Relaxed structures from a DFT study of Ge on Hf's site in HfSiO4 (I41/amd)

They can include metastable forms and reference structures, such as a clean host or a free molecule. Learned potentials proposed many of the starting structures, and made any amorphous part.

A periodic cell (GeHf29O120Si30, charge +1, net moment 1 μB), relaxed in HSE06:
180
Lattice="9.8859 3.2953 8.9375 3.2953 -9.8859 -8.9375 -3.2953 9.8859 -8.9375" pbc="T T T"
O 0.005 1.227 -15.986
Si 0.002 0.012 -14.901
O 1.2 -3.295 -14.499
O 1.214 0.017 -13.823
Hf 3.295 -0.006 -13.416
Si 0.005 3.291 -13.394
O 3.277 -2.085 -13.063
O 3.298 2.061 -12.986
O 0.004 2.076 -12.322
O 0.005 4.503 -12.317
Si 3.204 -3.304 -12.021
Hf 0.003 -0.011 -11.917
Si 3.299 3.274 -11.915
O 2.085 -0.106 -11.49
O 4.503 -0.114 -11.493
O -2.093 6.595 -11.479
O 2.059 -3.293 -10.947
O 2.09 3.261 -10.832
O 4.505 3.26 -10.83
Si 3.293 -6.413 -10.402
Si 3.293 -0.187 -10.407
Hf -0.001 3.278 -10.425
Hf 6.592 3.299 -10.421
O 6.571 -1.224 -10.01
O 0.003 1.195 -10.015
O 6.577 1.206 -10.017
O 0.001 5.37 -10.006
O 3.294 -7.654 -9.34
O 3.298 -5.167 -9.307
O 3.319 -1.453 -9.336
O 3.292 1.05 -9.34
O 3.307 5.349 -9.348
Hf 3.294 3.251 -8.95
Hf 3.3 -9.844 -8.947
Si 0.005 -0.018 -8.938
Si 6.575 -0.004 -8.938
Si -0.001 6.587 -8.939
Ge 3.256 -3.305 -8.551
O 5.192 -3.297 -8.571
O 1.371 -3.298 -8.512
O 1.209 3.261 -8.534
O 5.375 3.281 -8.524
O 7.804 3.307 -8.523
O 5.375 -6.569 -7.864
O 1.22 -0.033 -7.862
O 5.363 -0.015 -7.86
O 7.787 0 -7.864
O -1.219 6.59 -7.872
O 1.216 6.587 -7.872
Si 6.449 -3.296 -7.466
Si -0.005 3.277 -7.458
Hf 3.306 6.576 -7.456
Hf 3.3 -6.587 -7.432
Hf 3.293 -0.005 -7.428
Si 6.589 3.294 -7.447
O 3.294 -4.477 -6.986
O 3.289 -2.114 -6.992
O 3.293 2.068 -7.043
O 9.891 2.102 -7.046
O 3.284 4.49 -7.045
O 6.499 -4.505 -6.387
O 6.494 -2.087 -6.389
O -0.002 2.07 -6.376
O 6.581 2.08 -6.371
O 0 4.497 -6.397
O 6.592 4.508 -6.372
O 0.005 8.683 -6.397
Hf 6.593 -6.591 -5.961
Hf 6.581 -0.003 -5.96
Si 3.289 3.287 -5.961
Hf -0.005 6.593 -6.01
Hf 6.598 6.59 -5.958
Si 3.291 -3.293 -5.863
O 8.661 -0.002 -5.565
O 2.083 6.609 -5.56
O 4.508 -6.591 -5.539
O 2.081 -0.003 -5.535
O 4.498 -0.006 -5.537
O 4.512 6.576 -5.549
O 8.68 6.594 -5.536
O 8.654 -3.3 -4.895
O 2.077 3.28 -4.881
O 4.498 3.302 -4.88
O 8.673 3.306 -4.891
O 2.091 9.89 -4.889
O 2.075 -3.294 -4.824
O 4.507 -3.293 -4.824
Hf 6.593 -3.301 -4.456
Si 3.29 0 -4.454
Si 9.871 -0.002 -4.487
Hf -0.007 3.29 -4.478
Hf 6.592 3.292 -4.468
Si 3.293 6.616 -4.488
O 6.605 -1.219 -4.057
O 6.593 1.207 -4.052
O -0.02 5.373 -4.136
O 6.593 5.38 -4.051
O 6.598 -5.393 -4.05
O -0.001 1.229 -4.045
O 6.583 7.807 -4.048
O 9.886 -5.375 -3.389
O 3.293 -1.21 -3.376
O 9.862 -1.217 -3.413
O 3.293 1.217 -3.384
O 9.859 1.211 -3.414
O 3.257 5.404 -3.394
O 3.343 7.817 -3.404
Hf 9.891 -3.292 -2.975
Si 0.001 0.019 -2.971
Si 6.605 -0.006 -2.976
Hf 3.286 3.29 -2.975
Si 6.603 6.592 -2.978
Hf 3.286 9.896 -2.98
Hf 3.294 -3.298 -2.933
O 7.811 -3.306 -2.563
O 11.973 -3.194 -2.553
O 5.373 3.306 -2.566
O 7.802 3.293 -2.568
O 5.366 9.894 -2.557
O 5.387 -3.305 -2.546
O 1.207 3.4 -2.55
O 1.311 6.471 -2.187
O 1.212 0.033 -1.892
O 5.395 -0.008 -1.897
O 7.818 -0.007 -1.894
O 5.386 6.586 -1.892
O 7.8 6.595 -1.891
Si 6.605 -3.315 -1.48
Hf 3.31 0.009 -1.483
Hf 9.919 -0.003 -1.52
Si 6.589 3.297 -1.491
Hf 3.358 6.602 -1.504
Si 6.575 9.901 -1.476
O 9.894 -4.503 -1.074
O 3.295 -2.081 -1.069
O 9.9 -2.076 -1.075
O 3.293 2.101 -1.081
O 9.895 2.065 -1.077
O 3.3 4.527 -1.077
O 6.614 -2.1 -0.405
O 6.6 2.082 -0.415
O 6.582 4.512 -0.413
O 6.564 8.682 -0.405
O 6.579 11.122 -0.408
Si 9.897 -3.288 0.001
Hf 6.63 -0.006 0.002
Si 3.296 3.311 -0.001
Hf 6.58 6.593 0.019
O 2.094 0.028 0.403
O 4.53 0.012 0.406
O 8.791 -0.002 0.401
O 4.384 6.594 0.406
O 8.661 6.576 0.41
O 8.686 -3.296 1.08
O 11.109 -3.275 1.081
O 4.506 3.302 1.077
O 8.679 3.287 1.078
Si 3.31 0.016 1.477
Si 9.987 -0.002 1.494
Hf 6.592 3.292 1.485
Hf 6.575 9.901 1.485
O 6.622 -1.212 1.896
O 6.617 1.208 1.892
O 6.568 5.383 1.892
O 6.569 7.8 1.894
O 9.947 -1.212 2.569
O 3.302 1.223 2.56
O 9.947 1.209 2.57
Si 6.604 0 2.974
Hf 9.883 3.29 2.982
Si 6.575 6.59 2.976
O 5.379 3.298 3.391
O 7.803 3.299 3.393
O 7.814 0.01 4.051
O 7.792 6.581 4.05
Hf 9.876 0.006 4.49
Si 6.59 3.3 4.469
O 9.879 2.095 4.896
O 6.59 2.087 5.547
O 8.678 3.328 7.048

A periodic cell (GeHf29O120Si30), relaxed in HSE06:
180
Lattice="9.8859 3.2953 8.9375 3.2953 -9.8859 -8.9375 -3.2953 9.8859 -8.9375" pbc="T T T"
O 0.008 1.231 -15.986
Si 0.003 0.016 -14.901
O 1.196 -3.294 -14.496
O 1.215 0.015 -13.822
Hf 3.299 -0.028 -13.409
Si 0.001 3.292 -13.392
O 3.295 -2.09 -13.046
O 3.294 2.056 -12.984
O -0.001 2.078 -12.321
O 0 4.504 -12.315
Si 3.295 -3.296 -11.938
Hf 0.003 -0.012 -11.916
Si 3.291 3.267 -11.911
O 2.085 -0.101 -11.488
O 4.504 -0.097 -11.49
O -2.09 6.6 -11.483
O 2.015 -3.297 -10.988
O 4.575 -3.295 -10.989
O 2.082 3.259 -10.829
O 4.501 3.257 -10.829
Si 3.296 -6.417 -10.405
Si 3.294 -0.175 -10.405
Hf -0.02 3.283 -10.42
Hf 6.59 3.295 -10.424
O 6.576 -1.216 -10.019
O -0.001 1.201 -10.013
O 6.582 1.21 -10.013
O -0.002 5.375 -10.002
O 3.298 -7.658 -9.342
O 3.295 -5.181 -9.304
O 3.295 -1.411 -9.304
O 3.292 1.066 -9.342
O 3.303 5.347 -9.348
Hf 3.303 -9.84 -8.947
Si 6.579 -0.006 -8.941
Hf 3.287 3.249 -8.947
Si 0 6.59 -8.927
Ge 3.295 -3.296 -8.624
O 1.388 -3.294 -8.522
O 5.202 -3.297 -8.522
O 1.197 3.271 -8.531
O 5.375 3.28 -8.525
O 7.806 3.31 -8.525
O 5.377 -6.573 -7.858
O 1.213 -0.018 -7.858
O 5.368 -0.016 -7.86
O 7.79 -0.001 -7.865
O -1.219 6.593 -7.863
O 1.218 6.587 -7.863
Si 6.469 -3.299 -7.451
Si -0.021 3.284 -7.457
Hf 3.304 6.575 -7.45
Hf 3.299 -6.574 -7.435
Hf 3.291 -0.018 -7.435
Si 6.59 3.295 -7.449
O 3.296 -4.481 -6.997
O 3.294 -2.111 -6.997
O 3.287 2.064 -7.048
O 9.89 2.106 -7.046
O 3.29 4.484 -7.046
O 6.517 -4.51 -6.371
O 6.514 -2.089 -6.373
O -0.01 2.076 -6.377
O 6.589 2.08 -6.375
O -0.009 4.501 -6.39
O 6.592 4.509 -6.375
O 0.009 8.679 -6.39
Hf 6.591 -6.597 -5.954
Hf -0.001 0.006 -5.954
Hf 6.585 -0.004 -5.96
Si 3.291 3.278 -5.964
Hf 0 6.59 -5.962
Hf 6.596 6.594 -5.96
Si 3.295 -3.296 -5.883
O 8.662 0.002 -5.569
O 2.098 6.588 -5.559
O 4.519 6.588 -5.569
O 4.507 -6.589 -5.534
O 2.083 -0.003 -5.534
O 4.502 -0.006 -5.537
O 8.679 6.596 -5.537
O 8.655 -3.308 -4.891
O 2.08 3.279 -4.884
O 4.508 3.275 -4.894
O 8.673 3.315 -4.894
O 2.096 9.891 -4.889
O 2.082 -3.294 -4.831
O 4.508 -3.297 -4.831
Hf 6.593 -3.304 -4.454
Si 3.294 0.002 -4.455
Si 9.868 -0.001 -4.485
Hf -0.004 3.322 -4.472
Hf 6.59 3.295 -4.47
Si 3.312 6.591 -4.485
O 6.605 -1.219 -4.051
O 6.599 1.207 -4.054
O 0 5.385 -4.108
O 6.582 5.383 -4.054
O 6.576 7.809 -4.051
O 6.594 -5.397 -4.043
O 0.001 1.238 -4.046
O 9.884 -5.379 -3.389
O 3.295 -1.21 -3.377
O 9.835 -1.223 -3.423
O 3.296 1.217 -3.384
O 9.837 1.219 -3.422
O 3.344 5.371 -3.422
O 3.345 7.812 -3.423
Hf 9.891 -3.289 -2.979
Si 0.003 0.028 -2.973
Si 6.61 -0.005 -2.973
Hf 3.292 3.306 -2.979
Si 6.571 6.595 -2.973
Hf 3.29 9.878 -2.979
Hf 3.295 -3.296 -2.936
O 7.81 -3.312 -2.561
O 11.972 -3.2 -2.552
O 5.378 3.292 -2.568
O 7.803 3.298 -2.568
O 1.21 3.395 -2.55
O 5.371 9.902 -2.561
O 5.385 -3.305 -2.545
O 1.213 0.036 -1.892
O 5.396 -0.006 -1.897
O 7.818 -0.006 -1.889
O 5.362 6.595 -1.889
O 7.784 6.596 -1.897
Si 6.603 -3.317 -1.478
Hf 3.315 0.011 -1.483
Hf 9.948 -0.002 -1.531
Si 6.59 3.295 -1.492
Hf 3.233 6.592 -1.531
Si 6.578 9.907 -1.478
O 9.894 -4.506 -1.076
O 3.297 -2.081 -1.064
O 9.9 -2.08 -1.081
O 3.296 2.094 -1.075
O 9.894 2.073 -1.078
O 3.287 4.517 -1.078
O 6.613 -2.1 -0.406
O 6.603 2.082 -0.414
O 6.578 4.508 -0.414
O 6.568 8.69 -0.406
O 6.583 11.128 -0.411
Si 9.897 -3.29 -0.003
Hf 6.644 -0.007 0
Si 3.293 3.307 0
Si 9.888 3.282 0
Hf 6.537 6.596 0
O 2.098 0.023 0.407
O 4.535 0.007 0.409
O 8.801 0 0.405
O 4.38 6.59 0.405
O 8.646 6.583 0.409
O 8.686 -3.296 1.072
O 11.108 -3.28 1.077
O 4.505 3.3 1.078
O 8.675 3.289 1.078
Si 3.316 0.01 1.481
Si 10.007 0.003 1.486
Hf 6.59 3.295 1.484
Hf 6.582 9.9 1.487
O 6.624 -1.211 1.894
O 6.621 1.209 1.892
O 6.56 5.38 1.892
O 6.557 7.801 1.894
O 9.962 -1.207 2.564
O 3.305 1.218 2.561
O 9.959 1.214 2.567
Si 6.608 0 2.974
Si 6.573 6.59 2.974
O 5.378 3.291 3.394
O 7.803 3.298 3.394
O 7.821 0.012 4.046
O 7.79 6.585 4.049
Hf 9.883 0.007 4.484
Si 6.59 3.295 4.471
O 9.883 2.101 4.895
O 6.592 2.082 5.548
O 8.68 3.332 7.046

A periodic cell (GeHf29O120Si30, charge -2), relaxed in HSE06:
180
Lattice="9.8859 3.2953 8.9375 3.2953 -9.8859 -8.9375 -3.2953 9.8859 -8.9375" pbc="T T T"
O -0.002 1.212 -15.983
Si -0.004 0.012 -14.901
O 1.205 -3.293 -14.483
O 1.21 0.006 -13.826
Hf 3.292 -0.006 -13.405
Si -0.001 3.283 -13.405
O 3.295 -2.08 -13.036
O 3.309 2.088 -12.985
O 0.004 2.079 -12.315
O -0.003 4.5 -12.33
Si 3.295 -3.296 -11.942
Hf 0.002 -0.006 -11.918
Si 3.299 3.307 -11.917
O 2.084 0.017 -11.516
O 4.505 0.012 -11.513
O -2.083 6.588 -11.489
O 1.996 -3.295 -11.014
O 4.595 -3.298 -11.014
O 2.081 3.328 -10.85
O 4.516 3.332 -10.85
Si 3.296 -6.643 -10.425
Si 3.294 0.051 -10.425
Hf 0.005 3.293 -10.433
Hf 6.591 3.295 -10.429
O 6.607 -1.199 -10.027
O 0.005 1.217 -10.005
O 6.582 1.218 -10.011
O -0.002 5.376 -10.011
O 3.294 -7.9 -9.406
O 3.297 1.308 -9.406
O 3.299 -5.506 -9.305
O 3.291 -1.085 -9.305
O 3.301 5.389 -9.344
Ge 3.295 -3.297 -8.938
Si 6.59 0 -8.94
Hf 3.298 3.309 -8.931
Si 0 6.59 -8.938
O 5.506 -3.293 -8.57
O 1.218 3.301 -8.525
O 5.381 3.303 -8.523
O 7.8 3.286 -8.523
O 7.809 -0.006 -7.87
O -1.214 6.592 -7.864
O 1.214 6.588 -7.864
O 5.392 -6.607 -7.848
O 1.198 0.016 -7.848
O 5.392 0.017 -7.85
Hf 3.295 -6.55 -7.46
Si 6.642 -3.295 -7.45
Hf 3.295 -0.042 -7.461
Si 0.006 3.291 -7.451
Si 6.591 3.295 -7.447
Hf 3.297 6.595 -7.442
O 3.297 2.082 -7.046
O 9.881 2.079 -7.023
O 3.3 4.511 -7.023
O 3.294 -4.596 -6.861
O 3.296 -1.996 -6.861
O 6.603 -4.506 -6.362
O 6.608 -2.085 -6.36
O -0.006 2.083 -6.371
O 6.602 2.084 -6.371
O 0.002 4.507 -6.386
O 6.579 4.506 -6.371
O -0.002 8.673 -6.386
Hf 6.583 -6.587 -5.955
Hf 0.008 -0.005 -5.955
Hf 6.585 -0.003 -5.958
Si 3.299 3.282 -5.963
Hf 0 6.59 -5.956
Hf 6.596 6.592 -5.958
Si 3.295 -3.296 -5.934
O 8.67 -0.004 -5.56
O 4.511 6.594 -5.56
O 4.522 -6.636 -5.518
O 2.068 0.045 -5.518
O 4.526 0.047 -5.517
O 8.656 6.543 -5.517
O 2.09 6.587 -5.545
O 8.679 -3.31 -4.89
O 2.085 3.288 -4.888
O 4.512 3.274 -4.887
O 8.669 3.316 -4.887
O 2.077 9.885 -4.879
O 2.079 -3.296 -4.839
O 4.512 -3.296 -4.839
Hf 6.585 -3.293 -4.47
Si 3.296 0.011 -4.468
Si 9.874 0.001 -4.47
Hf 0.003 3.3 -4.468
Hf 6.591 3.295 -4.469
Si 3.307 6.589 -4.47
O 6.59 -5.373 -4.059
O 6.612 1.216 -4.051
O 0 5.374 -4.099
O 6.57 5.373 -4.051
O 6.597 -1.21 -4.049
O -0.014 1.206 -4.047
O 6.584 7.8 -4.049
O 9.895 -5.378 -3.395
O 3.298 -1.206 -3.393
O 9.841 -1.228 -3.42
O 3.292 1.215 -3.378
O 9.839 1.23 -3.421
O 3.343 5.36 -3.421
O 3.34 7.817 -3.419
Hf 3.295 -3.296 -2.982
Hf 9.89 -3.288 -2.983
Si 6.603 0.003 -2.975
Hf 3.293 3.3 -2.98
Si 6.578 6.586 -2.975
Hf 3.291 9.878 -2.983
O 5.378 -3.294 -2.552
O 7.803 -3.302 -2.567
O 11.971 -3.308 -2.575
O 1.211 3.278 -2.578
O 5.38 3.283 -2.567
O 7.802 3.306 -2.567
O 5.378 9.891 -2.567
O 1.214 -0.033 -1.913
O 5.374 0.004 -1.915
O 7.804 0.001 -1.892
O 5.377 6.589 -1.892
O 7.807 6.585 -1.915
Si 6.595 -3.29 -1.487
Hf 3.29 0.001 -1.496
Hf 9.927 -0.001 -1.478
Si 6.591 3.295 -1.491
Hf 3.254 6.59 -1.477
Si 6.587 9.88 -1.487
O 9.895 -4.515 -1.073
O 3.297 -2.082 -1.074
O 9.869 -2.097 -1.09
O 3.29 2.077 -1.068
O 9.869 2.096 -1.088
O 3.313 4.493 -1.088
O 6.585 -2.078 -0.413
O 6.582 2.085 -0.415
O 6.599 4.504 -0.415
O 6.596 8.668 -0.413
O 6.585 11.086 -0.407
Si 9.886 -3.297 -0.002
Hf 6.576 0.002 -0.006
Si 3.296 3.295 0.002
Si 9.885 3.294 0.002
Hf 6.605 6.587 -0.006
Hf 6.588 13.167 0.006
O 2.078 -0.006 0.413
O 4.496 0.005 0.406
O 10.971 -0.005 0.367
O 8.685 6.584 0.406
O 8.577 0.002 0.468
O 4.604 6.588 0.469
O 8.668 -3.291 1.067
O 11.084 -3.313 1.088
O 4.514 3.303 1.073
O 8.667 3.286 1.073
Si 3.29 0.003 1.487
Si 9.834 -0.002 1.488
Hf 6.591 3.295 1.492
Hf 6.589 9.88 1.495
O 6.558 -1.215 1.912
O 6.554 1.22 1.912
O 6.627 5.369 1.912
O 6.624 7.804 1.912
O 9.868 -1.212 2.578
O 3.301 1.212 2.566
O 9.874 1.209 2.575
Si 6.579 0.003 2.979
Si 6.602 6.586 2.979
O 5.378 3.304 3.395
O 7.804 3.286 3.394
O 7.797 0.013 4.047
O 7.809 6.59 4.059
Hf 9.891 -0.003 4.467
Si 6.591 3.295 4.469
O 9.886 2.076 4.879
O 6.581 2.082 5.543
Si 9.882 3.283 5.958
O 8.665 3.258 7.026

A periodic cell (GeHf29O120Si30, charge +1, net moment 1 μB), relaxed in DD-r2SCAN (26.9% exact exchange):
180
Lattice="9.8282 3.2761 8.9057 3.2761 -9.8282 -8.9057 -3.2761 9.8282 -8.9057" pbc="T T T"
O 0.003 1.224 -15.923
Si 0.001 0.014 -14.846
O 1.193 -3.276 -14.44
O 1.207 0.019 -13.776
Hf 3.274 -0.004 -13.367
Si 0.004 3.273 -13.344
O 3.249 -2.069 -13.012
O 3.278 2.048 -12.934
O 0.004 2.063 -12.28
O 0.005 4.479 -12.275
Si 3.157 -3.281 -11.981
Si 3.279 3.254 -11.87
O 2.07 -0.111 -11.442
O 4.476 -0.119 -11.447
O -2.08 6.558 -11.433
O 2.026 -3.276 -10.913
O 2.076 3.239 -10.795
O 4.48 3.238 -10.793
Si 3.273 -6.364 -10.361
Si 3.273 -0.199 -10.367
Hf -0.001 3.259 -10.385
Hf 6.553 3.279 -10.383
O 6.531 -1.22 -9.969
O 0.004 1.19 -9.972
O 6.536 1.2 -9.976
O 0 5.337 -9.964
O 3.274 -7.601 -9.308
O 3.278 -5.113 -9.284
O 3.303 -1.474 -9.32
O 3.272 1.033 -9.306
O 3.287 5.313 -9.318
Hf 3.28 -9.781 -8.915
Si 6.534 -0.005 -8.905
Hf 3.275 3.227 -8.917
Si -0.001 6.55 -8.905
O 1.369 -3.278 -8.471
Ge 3.237 -3.287 -8.517
O 5.156 -3.279 -8.534
O 1.204 3.241 -8.497
O 5.341 3.26 -8.488
O 7.76 3.288 -8.487
O 5.34 -6.528 -7.838
O 1.215 -0.038 -7.837
O 5.327 -0.019 -7.835
O 7.741 0 -7.84
O 1.21 6.549 -7.845
O -1.214 6.552 -7.845
Hf 3.28 -6.545 -7.401
Si 6.409 -3.277 -7.44
Hf 3.272 -0.006 -7.396
Si -0.004 3.258 -7.428
Si 6.55 3.275 -7.419
Hf 3.286 6.537 -7.427
O 3.276 -4.45 -6.958
O 3.271 -2.101 -6.966
O 3.273 2.053 -7.012
O 9.833 2.09 -7.015
O 3.264 4.463 -7.015
O 6.46 -4.48 -6.368
O 6.454 -2.073 -6.371
O -0.001 2.056 -6.355
O 6.542 2.066 -6.352
O 0 4.473 -6.375
O 6.553 4.484 -6.352
O 0.004 8.632 -6.377
Hf -0.005 6.555 -5.987
Hf 6.554 -6.551 -5.937
Hf 6.541 -0.004 -5.938
Si 3.269 3.267 -5.938
Hf 6.557 6.552 -5.935
Si 3.272 -3.272 -5.842
O 4.483 -6.551 -5.513
O 2.066 -0.004 -5.509
O 4.472 -0.006 -5.511
O 8.607 -0.001 -5.543
O 4.488 6.537 -5.525
O 2.069 6.568 -5.533
O 8.628 6.558 -5.511
O 8.601 -3.282 -4.88
O 2.063 3.261 -4.866
O 4.474 3.281 -4.866
O 8.619 3.289 -4.876
O 2.075 9.831 -4.873
O 2.061 -3.273 -4.811
O 4.481 -3.273 -4.81
Si 9.808 -0.002 -4.47
Hf -0.007 3.273 -4.459
Hf 6.552 3.273 -4.451
Si 3.275 6.57 -4.469
Hf 6.554 -3.282 -4.439
Si 3.27 0.001 -4.435
O -0.016 5.343 -4.113
O 6.558 -5.36 -4.029
O 6.564 -1.213 -4.038
O -0.002 1.226 -4.024
O 6.553 1.202 -4.033
O 6.555 5.347 -4.031
O 6.545 7.764 -4.027
O 9.826 -5.342 -3.378
O 3.271 -1.204 -3.366
O 9.794 -1.212 -3.406
O 3.272 1.213 -3.375
O 9.793 1.207 -3.406
O 3.242 5.369 -3.381
O 3.32 7.769 -3.393
Hf 9.832 -3.271 -2.963
Si 0 0.021 -2.958
Si 6.563 -0.006 -2.964
Hf 3.267 3.276 -2.963
Hf 9.83 3.265 -2.967
Si 6.568 6.554 -2.966
Hf 3.266 9.837 -2.969
Hf 3.274 -3.277 -2.921
O 5.339 3.287 -2.55
O 7.757 3.275 -2.553
O 5.352 -3.286 -2.531
O 7.766 -3.289 -2.549
O 11.9 -3.168 -2.536
O 1.201 3.389 -2.533
O 5.332 9.836 -2.542
O 1.29 6.451 -2.174
O 1.205 0.036 -1.886
O 5.359 -0.008 -1.893
O 7.769 -0.008 -1.889
O 5.358 6.549 -1.887
O 7.759 6.557 -1.886
Si 6.565 -3.298 -1.472
Hf 3.29 0.011 -1.476
Hf 9.853 -0.003 -1.513
Si 6.55 3.278 -1.483
Hf 3.348 6.562 -1.497
Si 6.536 9.846 -1.469
O 9.836 -4.478 -1.064
O 3.275 -2.066 -1.058
O 9.839 -2.062 -1.066
O 3.272 2.089 -1.072
O 9.833 2.052 -1.067
O 3.279 4.505 -1.065
O 6.574 -2.087 -0.405
O 6.561 2.069 -0.415
O 6.542 4.488 -0.414
O 6.526 8.631 -0.406
O 6.54 11.063 -0.41
Si 9.838 -3.269 0.003
Hf 6.592 -0.007 0.004
Si 3.275 3.293 0.001
Si 9.832 3.258 0.001
Hf 6.542 6.556 0.022
O 2.079 0.031 0.408
O 4.505 0.013 0.411
O 8.736 -0.001 0.407
O 8.609 6.538 0.416
O 4.362 6.556 0.41
O 8.633 -3.278 1.074
O 11.046 -3.251 1.074
O 4.48 3.284 1.071
O 8.627 3.27 1.073
Si 3.291 0.017 1.473
Si 9.93 -0.002 1.489
Hf 6.553 3.273 1.481
Hf 6.536 9.846 1.481
O 6.582 -1.208 1.895
O 6.578 1.203 1.892
O 6.53 5.35 1.891
O 6.53 7.757 1.894
O 3.281 1.218 2.549
O 9.889 -1.205 2.558
O 9.888 1.203 2.559
Si 6.564 -0.001 2.965
Hf 9.824 3.271 2.973
Si 6.537 6.553 2.968
O 5.345 3.279 3.385
O 7.758 3.28 3.387
O 7.768 0.008 4.035
O 7.748 6.544 4.035
Hf 9.818 0.007 4.475
Si 6.551 3.281 4.456
O 9.821 2.083 4.885
O 6.551 2.073 5.525
O 8.625 3.312 7.021

A periodic cell (GeHf29O120Si30), relaxed in DD-r2SCAN (26.9% exact exchange):
180
Lattice="9.8282 3.2761 8.9057 3.2761 -9.8282 -8.9057 -3.2761 9.8282 -8.9057" pbc="T T T"
O 0.008 1.228 -15.923
Si 0.003 0.018 -14.847
O 1.191 -3.274 -14.439
O 1.209 0.017 -13.775
Hf 3.28 -0.028 -13.36
Si 0.001 3.274 -13.343
O 3.276 -2.076 -12.996
O 3.274 2.042 -12.932
O -0.002 2.064 -12.28
O 0 4.48 -12.273
Si 3.276 -3.276 -11.897
Hf 0.003 -0.012 -11.872
Si 3.272 3.247 -11.867
O 2.07 -0.106 -11.44
O 4.479 -0.101 -11.442
O -2.077 6.562 -11.436
O 2 -3.278 -10.958
O 4.552 -3.275 -10.958
O 2.067 3.237 -10.793
O 4.476 3.236 -10.793
Si 3.277 -6.367 -10.365
Si 3.274 -0.185 -10.365
Hf -0.021 3.264 -10.381
Hf 6.552 3.276 -10.385
O 6.537 -1.211 -9.977
O -0.001 1.195 -9.972
O 6.543 1.205 -9.972
O -0.003 5.342 -9.961
O 3.279 -7.605 -9.31
O 3.276 -5.13 -9.277
O 3.275 -1.422 -9.277
O 3.273 1.053 -9.31
O 3.283 5.312 -9.318
Hf 3.284 -9.777 -8.914
Si 6.54 -0.006 -8.908
Hf 3.267 3.225 -8.914
Si -0.001 6.552 -8.894
Ge 3.275 -3.276 -8.586
O 1.389 -3.275 -8.484
O 5.162 -3.278 -8.484
O 1.191 3.251 -8.495
O 5.342 3.26 -8.489
O 7.762 3.292 -8.489
O 5.343 -6.532 -7.833
O 1.208 -0.02 -7.833
O 5.334 -0.019 -7.836
O 7.746 0 -7.84
O 1.213 6.549 -7.838
O -1.214 6.555 -7.838
Hf 3.279 -6.532 -7.405
Si 6.427 -3.28 -7.425
Hf 3.272 -0.02 -7.405
Si -0.022 3.265 -7.429
Si 6.552 3.276 -7.421
Hf 3.284 6.535 -7.423
O 3.276 -4.454 -6.968
O 3.275 -2.099 -6.968
O 3.267 2.048 -7.018
O 9.833 2.094 -7.016
O 3.271 4.458 -7.016
O 6.477 -4.485 -6.352
O 6.474 -2.075 -6.354
O -0.01 2.062 -6.357
O 6.55 2.067 -6.355
O -0.009 4.477 -6.371
O 6.553 4.485 -6.355
O 0.008 8.627 -6.371
Hf 6.553 -6.558 -5.932
Si 3.276 -3.276 -5.86
Hf -0.001 0.005 -5.932
Hf 6.547 -0.004 -5.938
Si 3.272 3.258 -5.941
Hf -0.001 6.552 -5.94
Hf 6.557 6.556 -5.938
O 4.482 -6.549 -5.509
O 2.069 -0.003 -5.509
O 4.477 -0.007 -5.511
O 8.609 0.003 -5.545
O 2.084 6.55 -5.534
O 4.494 6.549 -5.545
O 8.627 6.559 -5.511
O 8.602 -3.289 -4.877
O 2.066 3.259 -4.869
O 4.483 3.255 -4.879
O 8.62 3.297 -4.879
O 2.081 9.834 -4.874
O 2.068 -3.274 -4.816
O 4.483 -3.278 -4.816
Si 9.81 0 -4.468
Hf -0.005 3.304 -4.454
Hf 6.552 3.276 -4.452
Si 3.293 6.552 -4.468
Hf 6.555 -3.285 -4.437
Si 3.274 0.002 -4.437
O -0.001 5.352 -4.091
O 6.555 -5.365 -4.023
O 6.567 -1.214 -4.032
O 0.001 1.234 -4.027
O 6.561 1.201 -4.034
O 6.542 5.35 -4.034
O 6.537 7.766 -4.032
O 9.825 -5.345 -3.38
O 3.276 -1.204 -3.367
O 9.775 -1.217 -3.415
O 3.277 1.212 -3.374
O 9.776 1.214 -3.413
O 3.327 5.338 -3.413
O 3.328 7.769 -3.415
Hf 9.834 -3.269 -2.967
Si 0.003 0.029 -2.961
Si 6.572 -0.005 -2.961
Hf 3.272 3.288 -2.967
Si 6.532 6.557 -2.961
Hf 3.27 9.821 -2.967
Hf 3.276 -3.276 -2.924
O 5.344 3.273 -2.553
O 7.759 3.279 -2.553
O 5.352 -3.287 -2.531
O 7.766 -3.294 -2.547
O 11.901 -3.175 -2.536
O 1.205 3.382 -2.534
O 5.338 9.845 -2.547
O 1.208 0.038 -1.887
O 5.363 -0.006 -1.893
O 7.774 -0.006 -1.885
O 5.329 6.558 -1.885
O 7.74 6.558 -1.893
Si 6.565 -3.299 -1.471
Hf 3.296 0.012 -1.476
Hf 9.888 -0.002 -1.524
Si 6.552 3.276 -1.485
Hf 3.215 6.554 -1.524
Si 6.539 9.851 -1.471
O 9.836 -4.481 -1.066
O 3.278 -2.066 -1.055
O 9.842 -2.065 -1.072
O 3.276 2.081 -1.066
O 9.835 2.059 -1.068
O 3.268 4.493 -1.068
O 6.575 -2.087 -0.407
O 6.565 2.068 -0.415
O 6.539 4.484 -0.415
O 6.529 8.639 -0.407
O 6.544 11.068 -0.412
Si 9.839 -3.27 -0.002
Hf 6.607 -0.007 0.003
Si 3.274 3.289 0.001
Si 9.83 3.263 0.001
Hf 6.496 6.559 0.003
O 2.084 0.025 0.411
O 4.511 0.008 0.413
O 8.749 0 0.409
O 8.592 6.544 0.413
O 4.354 6.552 0.409
O 8.634 -3.277 1.066
O 11.046 -3.258 1.07
O 4.48 3.281 1.072
O 8.623 3.271 1.072
Si 3.297 0.011 1.476
Si 9.953 0.003 1.48
Hf 6.552 3.276 1.48
Hf 6.543 9.845 1.483
O 6.585 -1.206 1.893
O 6.582 1.204 1.891
O 6.521 5.348 1.891
O 6.518 7.758 1.893
O 3.285 1.213 2.549
O 9.906 -1.201 2.551
O 9.903 1.208 2.554
Si 6.569 0 2.964
Si 6.534 6.552 2.964
O 5.345 3.272 3.387
O 7.759 3.28 3.387
O 7.777 0.013 4.029
O 7.746 6.546 4.032
Hf 9.825 0.008 4.469
Si 6.552 3.276 4.457
O 9.825 2.088 4.883
O 6.554 2.069 5.526
O 8.628 3.316 7.019
